Relaxed structures from a DFT study of interstitial H near the interface of amorphous ZrO2 on amorphous SiO2

They can include metastable forms and reference structures, such as a clean host or a free molecule. Learned potentials proposed many of the starting structures, and made any amorphous part.

A periodic cell (HO150Si35Zr40, charge +1), relaxed in r2SCAN:
226
Lattice="11 0 0 0 11 0 0 0 24.5741" pbc="T T T"
O 7.04 3.7 0.093
Zr 8.058 7.361 0.109
Si 7.998 2.38 0.19
Zr 3.295 10.769 0.218
O 0.775 8.699 0.517
O 1.23 3.272 0.555
O 7.038 1.262 0.942
Zr 4.348 7.587 0.891
O 9.316 2.801 1.081
Zr 10.628 4.644 1.143
O 6.263 8.004 1.247
O 1.607 0.286 1.269
Zr 10.789 10.363 1.31
O 9.042 8.733 1.401
O 8.737 5.865 1.504
Zr 7.249 10.078 1.488
O 3.972 0.873 1.892
O 3.357 9.231 1.931
O 9.03 0.14 2.025
Zr 2.238 2.122 2.097
O 0.678 5.883 2.292
O 4.184 3.361 2.533
O 3.477 6.68 2.494
Zr 5.677 1.952 2.726
O 0.203 1.494 2.993
O 7.388 3.039 3.011
O 0.221 9.151 2.998
O 5.823 10.775 2.961
Zr 9.269 1.918 3.115
O 9.832 4.143 3.239
Zr 7.898 5.014 3.204
Zr 1.686 7.67 3.218
O 7.532 9.116 3.329
Zr 9.354 8.298 3.426
O 1.617 3.518 3.459
Zr 3.714 10.444 3.537
Zr 3.98 5.053 3.711
O 5.972 5.489 3.705
O 2.562 1.014 3.988
O 8.168 0.612 4.398
Zr 0.401 5.002 4.359
O 8.368 6.654 4.391
O 10.94 7.12 4.431
O 2.213 5.991 4.646
O 2.745 8.755 4.553
O 5.394 1.688 4.68
Zr 6.674 10.085 4.898
Zr 1.131 1.977 5.068
O 9.989 2.327 5.236
O 4.678 10.192 5.292
O 3.886 3.865 5.4
O 9.262 9.112 5.363
O 7.637 4.408 5.55
O 6.154 8.163 5.529
O 4.48 6.279 5.67
O 0.272 0.143 5.833
Zr 6.54 6.187 5.783
O 1.273 3.869 5.889
Zr 9.198 0.383 6.068
O 10.199 5.287 6.087
Zr 9.848 7.277 6.248
Zr 4.136 8.367 6.217
Zr 4.473 2.169 6.4
O 2.426 1.61 6.719
Zr 9.079 3.628 6.688
Zr 2.765 5.159 6.664
O 7.307 10.652 6.766
O 8.075 6.817 7.153
O 0.458 8.02 7.224
O 8.443 1.804 7.285
Zr 0.859 10.037 7.377
O 2.773 9.738 7.464
O 3.165 7.027 7.56
O 4.902 0.561 7.673
O 5.951 2.879 7.665
H 8.885 9.544 7.88
O 9.621 10.171 7.91
O 3.43 3.665 8.033
O 5.095 8.75 7.998
O 0.012 3.077 8.121
O 1.272 5.485 8.144
O 5.845 5.767 8.166
Zr 6.788 0.998 8.35
Zr 1.826 2.268 8.601
O 8.788 4.242 8.625
O 0.691 0.505 8.751
Zr 1.687 7.378 8.933
Zr 7.813 6.062 9.067
Zr 4.05 10.337 9.107
Zr 5.113 4.006 9.334
Zr 10.831 4.633 9.386
O 9.819 6.518 9.38
Zr 4.913 7.358 9.443
O 3.254 1.231 9.652
O 0.442 8.958 9.689
O 6.117 10.453 9.742
O 8.468 1.166 9.808
O 3.198 8.493 9.784
O 6.957 7.641 9.912
O 3.764 5.788 10.024
Zr 10.101 10.879 9.997
O 5.97 2.212 10.15
O 6.848 4.676 10.336
O 1.378 3.523 10.439
O 1.079 6.259 10.65
Zr 7.951 2.967 10.752
O 9.062 9.278 10.802
O 4.006 3.641 11.134
O 9.832 3.727 11.064
Zr 10.432 7.682 11.06
Zr 7.045 9.361 11.194
O 10.887 0.86 11.421
O 5.118 8.289 11.445
O 3.909 10.557 11.424
Zr 4.172 1.661 11.559
Zr 2.616 5.068 11.62
Zr 0.249 2.661 12.123
O 8.979 6.643 12.06
O 7.409 10.924 12.325
Si 4.194 9.273 12.366
O 2.374 1.923 12.536
O 7.853 2.472 12.629
O 0.383 7.879 12.751
O 5.446 1.556 13.041
Si 7.017 1.202 13.227
O 1.047 4.364 13.185
O 3.521 5.91 13.174
O 7.283 8.202 13.178
O 2.945 8.683 13.196
Si 8.414 7.043 13.502
O 5.259 9.729 13.54
Si 1.87 1.446 14.039
O 0.336 1.918 13.992
O 2.024 10.873 14.156
O 7.727 5.845 14.333
Si 0.084 7.621 14.313
Si 6.183 8.669 14.34
O 9.678 4.17 14.449
O 9.477 7.791 14.477
Si 0.268 4.59 14.644
Si 4.341 6.042 14.561
O 5.374 7.314 14.608
Si 2.332 9.364 14.552
O 7.413 0.927 14.764
O 5.083 4.611 14.785
O 0.467 6.17 14.867
O 2.814 2.192 15.09
O 0.982 8.69 15.11
Si 8.42 4.755 15.325
O 7.048 9.401 15.493
O 3.425 9.314 15.738
O 7.238 3.802 15.926
O 3.477 6.291 15.927
Si 7.661 10.872 15.945
O 0.721 3.901 16.028
Si 5.62 3.912 16.156
O 9.214 10.943 16.424
O 4.961 2.457 16.469
Si 3.408 2.014 16.584
O 9.145 5.454 16.586
O 3.094 0.521 17.084
O 0.313 1.453 17.059
Si 3.374 9.951 17.225
O 6.848 0.298 17.266
Si 0.908 2.964 17.33
O 5.087 4.836 17.397
Si 4.205 6.211 17.386
Si 10.002 0.681 17.647
O 2.513 2.936 17.575
O 5.306 7.371 17.642
O 4.782 9.856 17.923
O 2.375 9.086 18.15
Si 8.939 5.738 18.156
O 9.149 1.835 18.436
O 7.616 6.57 18.371
Si 6.18 10.393 18.406
O 3.089 6.484 18.529
O 0.17 3.489 18.681
O 10.201 6.581 18.685
Si 6.445 7.541 18.781
O 7.027 9.055 18.753
O 10.339 10.582 18.792
O 8.722 4.367 18.971
Si 2.601 7.886 19.227
Si 9.692 3.125 19.268
O 5.967 0.281 19.717
O 1.214 7.625 19.946
Si 10.673 7.245 20.069
O 5.918 7.129 20.262
Si 9.869 10.21 20.302
O 3.651 8.375 20.379
O 9.86 8.602 20.435
O 8.398 10.771 20.662
Si 6.998 0.526 20.915
O 9.666 2.882 20.885
O 7.19 2.113 21.029
O 10.477 6.163 21.271
Si 4.727 7.554 21.276
O 10.899 10.912 21.344
Si 8.355 2.871 21.844
O 3.949 6.273 21.888
O 7.811 4.343 22.23
O 6.296 10.988 22.263
O 5.398 8.492 22.446
Si 0.412 0.339 22.804
O 0.988 1.871 22.795
Si 10.678 6.578 22.824
O 1.053 7.494 22.789
O 5.195 4.212 22.882
O 2.587 4.109 22.954
Si 3.869 5.137 23.056
O 1.7 10.279 23.133
Si 6.121 9.724 23.219
O 8.544 2.062 23.257
O 9.442 7.465 23.315
Si 6.678 4.626 23.365
Si 1.98 2.8 23.7
Si 1.587 8.675 23.718
O 6.744 6.162 23.786
O 10.778 5.343 23.882
O 10.413 0.043 24.014
O 3.177 8.629 24.049
O 7.505 9.346 23.976
O 3.118 1.791 24.279
O 3.897 5.914 24.471
O 5.265 10.211 24.538

A periodic cell (HO150Si35Zr40, charge +1), relaxed in r2SCAN:
226
Lattice="11 0 0 0 11 0 0 0 24.5741" pbc="T T T"
O 7.044 3.7 0.104
Zr 8.052 7.358 0.114
Si 8.012 2.385 0.201
Zr 3.294 10.779 0.22
O 0.769 8.726 0.55
O 1.222 3.287 0.563
O 7.049 1.258 0.927
Zr 4.336 7.596 0.887
O 9.314 2.804 1.114
Zr 10.623 4.641 1.172
O 6.252 8.013 1.222
O 1.619 0.289 1.293
O 9.042 8.74 1.399
Zr 10.79 10.392 1.363
O 8.731 5.874 1.525
Zr 7.251 10.085 1.452
O 3.977 0.888 1.889
O 3.375 9.25 1.931
O 9.006 0.133 2.091
Zr 2.234 2.137 2.099
O 0.642 5.904 2.329
O 4.166 3.378 2.527
O 3.46 6.696 2.495
Zr 5.662 1.968 2.719
O 5.84 10.787 2.937
O 0.183 1.49 2.978
O 7.387 3.019 3.026
O 0.201 9.141 3.024
Zr 9.254 1.902 3.174
Zr 7.889 5.003 3.21
Zr 1.681 7.673 3.249
O 9.819 4.138 3.281
O 7.501 9.062 3.29
Zr 9.347 8.264 3.426
O 1.588 3.528 3.466
Zr 3.708 10.462 3.535
Zr 3.972 5.07 3.71
O 5.965 5.486 3.696
O 2.56 1.038 3.977
Zr 0.373 5.025 4.402
O 8.351 6.639 4.394
O 8.14 0.573 4.491
O 10.926 7.135 4.487
O 2.741 8.781 4.561
O 5.365 1.705 4.665
O 2.204 6.009 4.652
Zr 6.7 10.075 4.798
Zr 1.148 2.013 5.07
O 4.717 10.185 5.249
O 9.998 2.298 5.27
O 3.88 3.887 5.394
O 9.228 9.109 5.351
O 7.618 4.394 5.555
O 6.198 8.183 5.555
O 0.322 0.141 5.738
O 4.489 6.308 5.66
Zr 6.551 6.196 5.782
O 1.265 3.901 5.902
Zr 9.28 0.281 6.141
O 10.156 5.299 6.131
Zr 4.159 8.392 6.225
Zr 9.856 7.312 6.319
Zr 4.481 2.202 6.411
O 2.448 1.633 6.711
Zr 9.044 3.59 6.686
Zr 2.781 5.184 6.675
O 7.289 10.456 6.902
O 8.307 1.743 7.185
O 8.058 6.823 7.162
O 0.515 8.054 7.221
H 7.069 9.603 7.318
Zr 0.929 10.094 7.311
O 2.872 9.741 7.417
O 4.952 0.579 7.634
O 3.215 7.037 7.594
O 5.932 2.938 7.704
O 9.866 10.326 7.858
O 3.438 3.704 8.032
O 5.168 8.778 7.993
O 0.021 3.013 8.136
O 1.274 5.507 8.121
O 5.842 5.781 8.195
Zr 6.761 1.111 8.457
Zr 1.865 2.267 8.643
O 8.786 4.213 8.62
O 1.002 0.422 8.825
Zr 1.696 7.396 8.939
Zr 7.816 6.067 9.085
Zr 4.045 10.379 9.085
O 9.829 6.515 9.342
Zr 5.108 4.047 9.371
Zr 10.849 4.628 9.353
Zr 4.916 7.386 9.442
O 3.422 1.336 9.645
O 0.45 8.928 9.73
O 8.489 1.199 9.78
O 3.21 8.54 9.763
O 6.107 10.487 9.751
O 6.963 7.658 9.904
Zr 10.145 10.815 9.861
O 3.771 5.815 10.05
O 6.027 2.248 10.172
O 1.408 3.537 10.423
O 6.87 4.692 10.356
O 1.079 6.252 10.63
Zr 8.012 2.99 10.758
O 9.084 9.298 10.801
O 9.868 3.789 11.06
Zr 10.425 7.667 11.056
O 4.03 3.672 11.181
Zr 7.068 9.381 11.181
O 10.904 0.935 11.251
O 5.123 8.325 11.437
O 3.893 10.591 11.429
Zr 4.195 1.685 11.595
Zr 2.609 5.083 11.64
O 8.936 6.648 12.028
Zr 0.253 2.646 12.095
O 7.41 10.927 12.329
Si 4.193 9.302 12.36
O 2.379 1.924 12.534
O 7.937 2.461 12.63
O 0.395 7.809 12.741
O 5.501 1.601 13.053
Si 7.066 1.218 13.231
O 1.048 4.363 13.191
O 3.506 5.932 13.191
O 7.271 8.216 13.168
O 2.943 8.694 13.18
Si 8.393 7.044 13.479
O 5.245 9.75 13.55
Si 1.86 1.443 14.031
O 0.32 1.888 13.958
O 2.033 10.874 14.16
O 7.712 5.846 14.315
Si 0.08 7.599 14.305
Si 6.176 8.685 14.333
O 9.473 7.779 14.447
O 9.669 4.181 14.455
Si 2.326 9.359 14.542
Si 0.264 4.585 14.645
Si 4.337 6.058 14.57
O 5.371 7.329 14.609
O 7.461 0.931 14.766
O 5.076 4.625 14.787
O 0.464 6.162 14.897
O 2.793 2.199 15.086
O 0.966 8.692 15.082
Si 8.409 4.77 15.321
O 7.05 9.405 15.486
O 3.406 9.297 15.738
O 7.232 3.81 15.921
O 3.482 6.303 15.942
Si 7.67 10.869 15.948
O 0.704 3.877 16.025
Si 5.614 3.916 16.152
O 4.952 2.461 16.453
O 9.216 10.914 16.454
Si 3.401 2.014 16.574
O 9.115 5.489 16.582
O 3.097 0.517 17.068
O 0.312 1.436 17.069
Si 3.367 9.947 17.22
O 6.835 0.305 17.252
Si 0.902 2.95 17.331
O 5.085 4.832 17.403
Si 4.215 6.215 17.397
O 2.508 2.928 17.574
O 5.33 7.363 17.645
Si 10.007 0.662 17.666
O 4.777 9.848 17.916
Si 8.942 5.739 18.161
O 2.369 9.092 18.158
O 9.148 1.816 18.449
O 7.641 6.588 18.43
Si 6.171 10.402 18.395
O 3.104 6.496 18.543
O 0.167 3.477 18.682
O 10.22 6.553 18.699
Si 6.453 7.553 18.795
O 7.024 9.07 18.754
O 10.355 10.576 18.82
O 8.716 4.351 18.947
Si 2.6 7.894 19.237
Si 9.687 3.117 19.266
O 5.96 0.299 19.701
O 1.217 7.623 19.959
Si 10.678 7.232 20.082
O 5.912 7.147 20.273
Si 9.86 10.197 20.32
O 3.644 8.388 20.394
O 9.857 8.587 20.443
O 8.383 10.754 20.658
Si 6.989 0.523 20.906
O 9.662 2.893 20.885
O 7.193 2.106 21.042
O 10.489 6.155 21.291
Si 4.717 7.558 21.284
O 10.861 10.903 21.388
Si 8.355 2.875 21.849
O 3.944 6.268 21.887
O 7.796 4.341 22.233
O 6.276 10.977 22.244
O 5.383 8.483 22.467
Si 0.385 0.348 22.838
O 0.962 1.88 22.812
Si 10.67 6.58 22.844
O 1.038 7.505 22.82
O 5.184 4.209 22.902
O 2.573 4.114 22.954
Si 3.858 5.139 23.06
Si 6.112 9.724 23.214
O 1.678 10.293 23.157
O 8.565 2.079 23.267
O 9.425 7.466 23.312
Si 6.67 4.622 23.375
Si 1.963 2.809 23.705
Si 1.568 8.692 23.744
O 6.739 6.157 23.797
O 10.764 5.354 23.914
O 7.504 9.352 23.963
O 10.401 0.064 24.066
O 3.163 8.644 24.055
O 3.102 1.802 24.283
O 3.879 5.922 24.471
O 5.266 10.227 24.532

A periodic cell (HO150Si35Zr40, charge -1), relaxed in r2SCAN:
226
Lattice="11 0 0 0 11 0 0 0 24.5741" pbc="T T T"
O 7.093 3.651 0.129
Zr 8.115 7.344 0.082
Si 8.077 2.323 0.197
Zr 3.306 10.642 0.352
O 0.839 8.575 0.504
O 1.232 3.221 0.59
O 7.101 1.178 0.863
Zr 4.424 7.518 1.036
O 9.38 2.772 1.075
Zr 10.639 4.644 1.185
O 8.774 5.698 1.243
O 1.56 0.203 1.334
O 6.355 8.004 1.262
Zr 10.8 10.184 1.274
O 9.153 8.62 1.405
Zr 7.373 10.07 1.532
O 9.159 0.168 1.992
O 3.994 0.739 1.961
O 3.459 9.192 2.03
Zr 2.265 2.05 2.13
O 4.141 3.22 2.362
O 0.51 6.013 2.433
O 3.35 6.616 2.498
Zr 5.698 1.861 2.644
O 7.444 2.841 2.935
Zr 7.729 4.859 2.888
O 5.984 10.761 2.989
O 0.31 1.671 3.111
O 0.276 9.079 3.055
Zr 9.34 1.89 3.206
O 9.806 4.146 3.204
O 5.783 5.377 3.253
O 7.887 9.277 3.342
O 1.794 3.68 3.411
Zr 1.77 7.674 3.381
Zr 9.472 8.129 3.508
Zr 3.788 4.85 3.555
Zr 3.906 10.424 3.688
O 8.263 6.537 3.874
O 2.643 1.012 4.054
O 5.782 8.15 4.337
Zr 0.303 5.054 4.424
O 8.355 0.533 4.523
O 5.341 1.765 4.58
O 2.84 8.833 4.646
O 2.22 6.028 4.691
O 10.955 7.14 4.749
Zr 6.919 9.852 5.021
Zr 1.173 2.086 5.074
O 7.359 4.464 5.107
Zr 6.529 6.514 5.246
O 9.916 2.546 5.308
O 3.893 3.95 5.373
O 4.94 10.259 5.425
O 8.921 8.629 5.572
O 0.263 0.294 5.673
O 4.631 6.317 5.841
O 1.273 3.958 5.884
O 10.078 5.252 6.136
Zr 9.245 0.683 6.301
Zr 4.497 2.228 6.326
Zr 4.289 8.425 6.281
H 6.409 8.231 6.447
Zr 8.589 3.931 6.53
O 2.471 1.697 6.707
Zr 2.814 5.284 6.673
Zr 9.869 7.218 6.665
O 7.452 10.714 6.895
O 7.865 6.269 6.995
O 2.955 9.827 7.212
Zr 1.039 10.207 7.156
O 8.278 2.079 7.307
O 0.534 8.228 7.315
O 4.889 0.671 7.646
O 5.924 2.982 7.644
O 3.173 7.122 7.632
O 10.081 10.601 7.895
O 1.168 5.608 8.022
O 3.393 3.81 8.057
O 5.051 8.894 8.141
O 0.098 2.896 8.287
Zr 6.756 0.993 8.374
O 8.777 4.274 8.633
O 5.549 5.797 8.614
Zr 1.944 2.314 8.678
O 1.521 0.268 8.845
O 9.666 6.723 8.995
Zr 1.661 7.415 9.044
Zr 3.82 10.537 9.027
Zr 7.612 6.038 9.065
Zr 10.785 4.633 9.238
Zr 5.104 3.915 9.368
Zr 4.771 7.52 9.53
O 3.586 1.617 9.725
O 8.477 1.067 9.768
O 3.046 8.775 9.75
O 5.989 10.578 9.785
O 6.877 7.703 9.914
O 0.367 8.915 9.89
Zr 10.222 10.745 9.89
O 6.073 2.244 10.207
O 3.247 6.254 10.209
O 6.908 4.606 10.361
O 1.426 3.626 10.47
Zr 8.067 2.916 10.645
O 0.724 6.169 10.551
O 9.009 9.337 10.799
O 9.868 3.84 11.009
Zr 10.238 7.603 10.979
O 0.024 1.027 11.109
Zr 6.985 9.471 11.096
O 4.04 3.884 11.203
O 5.008 8.479 11.468
O 3.815 10.788 11.544
Zr 4.238 1.841 11.673
Zr 2.475 5.176 11.671
O 8.724 6.6 11.922
Zr 0.233 2.722 12.041
Si 4.095 9.454 12.403
O 7.315 10.892 12.412
O 2.389 2.067 12.586
O 8.107 2.382 12.55
O 0.293 7.642 12.659
O 5.599 1.774 13.099
O 7.123 8.212 13.114
Si 7.134 1.264 13.226
O 0.918 4.433 13.231
O 2.819 8.788 13.15
O 3.379 5.978 13.303
Si 8.225 7.02 13.381
O 5.109 9.814 13.659
O 0.266 1.945 13.923
Si 1.808 1.524 14.028
Si 10.955 7.576 14.223
O 1.968 10.955 14.183
O 7.579 5.824 14.252
O 9.342 7.739 14.319
Si 6.103 8.728 14.317
Si 2.173 9.415 14.51
O 9.584 4.232 14.571
Si 4.262 6.106 14.635
Si 0.179 4.632 14.694
O 5.299 7.379 14.664
O 7.535 0.994 14.776
O 5.005 4.666 14.847
O 0.766 8.769 14.94
O 0.359 6.213 14.977
O 2.728 2.227 15.136
Si 8.293 4.85 15.34
O 7.053 9.437 15.427
O 3.184 9.27 15.762
O 7.174 3.835 15.95
Si 7.702 10.876 15.908
O 0.659 3.91 16.065
O 3.479 6.339 16.06
Si 5.561 3.917 16.176
O 4.934 2.442 16.445
O 9.25 10.866 16.425
Si 3.384 2.01 16.591
O 8.874 5.702 16.588
O 0.329 1.419 17.039
O 3.133 0.515 17.114
O 6.89 0.288 17.241
Si 3.36 9.935 17.216
Si 0.9 2.938 17.33
O 5.036 4.768 17.474
Si 4.27 6.208 17.474
Si 10.039 0.614 17.636
O 2.501 2.926 17.597
O 5.499 7.248 17.666
O 4.85 9.77 17.738
Si 8.939 5.738 18.192
O 2.442 9.149 18.284
Si 6.195 10.355 18.339
O 9.169 1.746 18.433
O 0.184 3.416 18.706
O 10.302 6.455 18.669
O 3.224 6.563 18.656
O 8.732 4.269 18.815
O 7.76 6.581 18.816
O 7.051 9.044 18.756
O 10.409 10.528 18.783
Si 6.505 7.526 18.9
Si 9.69 3.059 19.238
Si 2.645 7.93 19.34
O 5.971 0.227 19.666
O 1.226 7.608 19.949
Si 10.7 7.176 20.059
O 5.848 7.175 20.331
Si 9.914 10.146 20.287
O 9.859 8.532 20.379
O 3.607 8.41 20.566
O 8.444 10.737 20.618
Si 7.017 0.456 20.87
O 9.649 2.867 20.854
O 7.202 2.045 21.012
O 10.526 6.107 21.27
O 10.964 10.812 21.338
Si 4.704 7.548 21.406
Si 8.355 2.817 21.837
O 3.959 6.233 21.988
O 7.81 4.282 22.23
O 6.323 10.901 22.206
O 5.432 8.446 22.553
Si 0.491 0.23 22.808
O 1.06 1.769 22.82
Si 10.754 6.522 22.83
O 1.139 7.43 22.756
O 5.232 4.157 22.931
O 2.646 4.026 23.034
O 1.782 10.175 23.149
O 8.588 2.022 23.242
Si 3.909 5.078 23.151
O 9.514 7.425 23.287
Si 6.156 9.716 23.264
Si 6.716 4.585 23.4
Si 1.68 8.57 23.73
Si 2.005 2.719 23.774
O 6.779 6.127 23.78
O 10.9 5.309 23.888
O 7.562 9.357 23.988
O 10.459 10.911 23.978
O 3.25 8.517 24.145
O 3.112 1.708 24.406
O 5.278 10.244 24.529
O 3.983 5.843 24.567

A periodic cell (HO150Si35Zr40, charge -1), relaxed in r2SCAN:
226
Lattice="11 0 0 0 11 0 0 0 24.5741" pbc="T T T"
O 7.065 3.724 0.077
Zr 8.036 7.372 0.111
Si 8.013 2.389 0.197
Zr 3.309 10.785 0.212
O 1.252 3.264 0.57
O 0.786 8.746 0.602
O 7.021 1.274 0.875
Zr 4.306 7.595 0.894
O 9.313 2.803 1.104
O 1.622 0.311 1.239
Zr 10.625 4.601 1.197
O 6.225 8.001 1.167
O 9.015 8.763 1.365
Zr 7.233 10.108 1.458
Zr 10.783 10.441 1.453
O 8.722 5.92 1.554
O 3.975 0.898 1.883
O 3.472 9.3 1.884
O 8.946 0.152 2.085
Zr 2.209 2.105 2.155
O 0.624 5.86 2.34
O 4.097 3.378 2.526
O 3.403 6.697 2.478
Zr 5.641 1.974 2.716
O 0.133 1.33 2.946
O 7.378 2.987 3.004
O 0.142 9.106 3.031
O 5.896 10.844 2.958
Zr 9.233 1.87 3.243
Zr 7.861 4.978 3.209
O 7.436 9.024 3.248
O 9.787 4.111 3.283
Zr 1.606 7.641 3.282
Zr 9.266 8.175 3.362
O 1.47 3.43 3.494
Zr 3.785 10.45 3.54
Zr 3.949 5.082 3.699
O 5.932 5.448 3.661
O 2.538 0.971 3.975
O 8.3 6.582 4.382
O 8.213 0.59 4.538
Zr 0.323 4.968 4.47
O 10.873 7.109 4.484
O 2.806 8.748 4.461
O 5.312 1.732 4.646
O 2.15 5.977 4.648
Zr 6.82 10 4.917
Zr 1.134 1.902 5.139
O 9.078 9.076 5.194
O 4.808 10.137 5.231
O 10.042 2.309 5.298
O 3.865 3.884 5.369
O 7.598 4.343 5.536
O 4.446 6.289 5.609
O 6.207 8.105 5.58
O 0.341 0.007 5.793
Zr 6.528 6.149 5.814
O 1.264 3.857 5.923
O 10.157 5.305 6.188
Zr 4.144 8.373 6.191
Zr 9.266 0.219 6.283
Zr 9.846 7.428 6.327
Zr 4.487 2.222 6.41
O 2.478 1.659 6.705
Zr 9.038 3.593 6.689
Zr 2.775 5.16 6.655
O 7.42 10.498 6.913
O 8.072 6.768 7.14
O 0.695 7.865 7.138
O 8.305 1.8 7.226
O 2.803 9.651 7.211
H 9.847 9.25 7.264
Zr 0.831 9.961 7.468
O 4.903 0.53 7.561
O 3.298 6.962 7.644
O 5.924 2.866 7.744
O 3.449 3.711 8.004
O 5.059 8.832 7.985
O 10.302 0.278 8.133
O 5.842 5.761 8.129
O 0.1 2.964 8.227
O 1.322 5.43 8.159
Zr 6.75 0.947 8.36
Zr 1.941 2.217 8.665
O 8.793 4.181 8.661
O 1.777 0.198 8.904
Zr 1.71 7.32 8.903
Zr 7.781 6.062 9.05
Zr 3.799 10.45 8.957
O 9.814 6.495 9.31
Zr 5.084 3.958 9.391
Zr 10.867 4.606 9.36
Zr 4.863 7.42 9.364
O 3.675 1.613 9.645
O 0.327 8.958 9.557
O 3.124 8.563 9.729
O 8.404 1.146 9.845
O 6.023 10.514 9.781
O 6.906 7.642 9.885
Zr 10.02 10.873 10.011
O 3.733 5.832 10.056
O 6.072 2.272 10.253
O 6.838 4.706 10.326
O 1.462 3.567 10.481
O 1.042 6.268 10.63
Zr 7.999 3.007 10.681
O 8.992 9.241 10.759
Zr 10.373 7.663 10.969
O 9.896 3.791 11.069
Zr 6.962 9.388 11.123
O 0.063 0.958 11.186
O 4.096 3.731 11.292
O 5.037 8.345 11.396
O 3.792 10.649 11.421
Zr 4.278 1.711 11.608
Zr 2.637 5.105 11.622
O 8.931 6.618 11.996
Zr 0.285 2.69 12.083
Si 4.118 9.339 12.303
O 7.489 10.861 12.352
O 2.424 1.965 12.552
O 8.041 2.424 12.567
O 0.326 7.872 12.682
O 5.6 1.581 13.069
O 7.207 8.168 13.111
Si 7.168 1.198 13.188
O 1.027 4.374 13.22
O 3.467 5.965 13.233
O 2.89 8.717 13.157
Si 8.356 7.033 13.425
O 5.205 9.75 13.494
O 0.326 1.891 13.944
Si 1.874 1.474 14.015
Si 0.027 7.634 14.241
O 2.052 10.909 14.187
O 7.688 5.835 14.281
Si 6.148 8.693 14.273
O 9.417 7.789 14.401
O 9.655 4.189 14.507
Si 2.285 9.376 14.518
Si 4.314 6.081 14.588
O 5.344 7.354 14.636
O 7.582 0.952 14.74
Si 0.246 4.617 14.653
O 5.061 4.647 14.812
O 0.419 6.206 14.865
O 0.903 8.731 15.033
O 2.775 2.229 15.107
Si 8.382 4.801 15.324
O 7.046 9.423 15.409
O 3.347 9.273 15.734
O 7.22 3.831 15.942
Si 7.697 10.861 15.899
O 0.7 3.928 16.048
O 3.478 6.311 15.981
Si 5.602 3.924 16.163
O 4.946 2.465 16.463
O 9.225 10.857 16.477
Si 3.394 2.018 16.577
O 9.048 5.576 16.579
O 0.301 1.443 17.043
O 3.106 0.516 17.066
O 6.828 0.296 17.185
Si 3.355 9.94 17.202
Si 0.895 2.955 17.32
O 5.073 4.818 17.432
Si 4.232 6.218 17.418
O 2.497 2.919 17.588
O 5.383 7.334 17.644
Si 10.017 0.646 17.661
O 4.784 9.82 17.863
Si 8.948 5.748 18.173
O 2.369 9.11 18.178
Si 6.17 10.404 18.339
O 9.139 1.797 18.428
O 3.137 6.526 18.573
O 7.688 6.612 18.56
O 0.161 3.458 18.681
O 10.256 6.514 18.711
O 7.026 9.084 18.731
Si 6.466 7.565 18.823
O 10.402 10.594 18.836
O 8.711 4.328 18.895
Si 9.675 3.099 19.247
Si 2.606 7.915 19.26
O 5.96 0.321 19.632
O 1.223 7.623 19.971
Si 10.687 7.219 20.096
O 5.889 7.178 20.285
Si 9.866 10.195 20.323
O 3.634 8.418 20.42
O 9.86 8.581 20.418
O 8.373 10.744 20.596
Si 6.98 0.509 20.857
O 9.646 2.884 20.862
O 7.189 2.088 21.016
O 10.503 6.15 21.307
Si 4.696 7.566 21.309
O 10.818 10.899 21.427
Si 8.343 2.862 21.836
O 3.923 6.26 21.872
O 7.777 4.331 22.185
O 6.258 10.936 22.169
O 5.365 8.473 22.487
O 0.933 1.87 22.832
Si 0.358 0.335 22.885
O 2.564 4.099 22.941
O 5.181 4.21 22.88
Si 10.664 6.568 22.873
O 1.024 7.5 22.862
Si 3.846 5.127 23.054
O 8.56 2.08 23.25
Si 6.115 9.726 23.202
O 1.651 10.279 23.157
Si 6.671 4.629 23.346
O 9.413 7.458 23.299
Si 1.975 2.783 23.707
O 6.749 6.165 23.74
Si 1.552 8.696 23.784
O 10.745 5.335 23.929
O 7.508 9.354 23.929
O 3.157 8.64 24.044
O 10.38 0.051 24.112
O 3.144 1.771 24.186
O 3.872 5.909 24.458
O 5.282 10.271 24.497
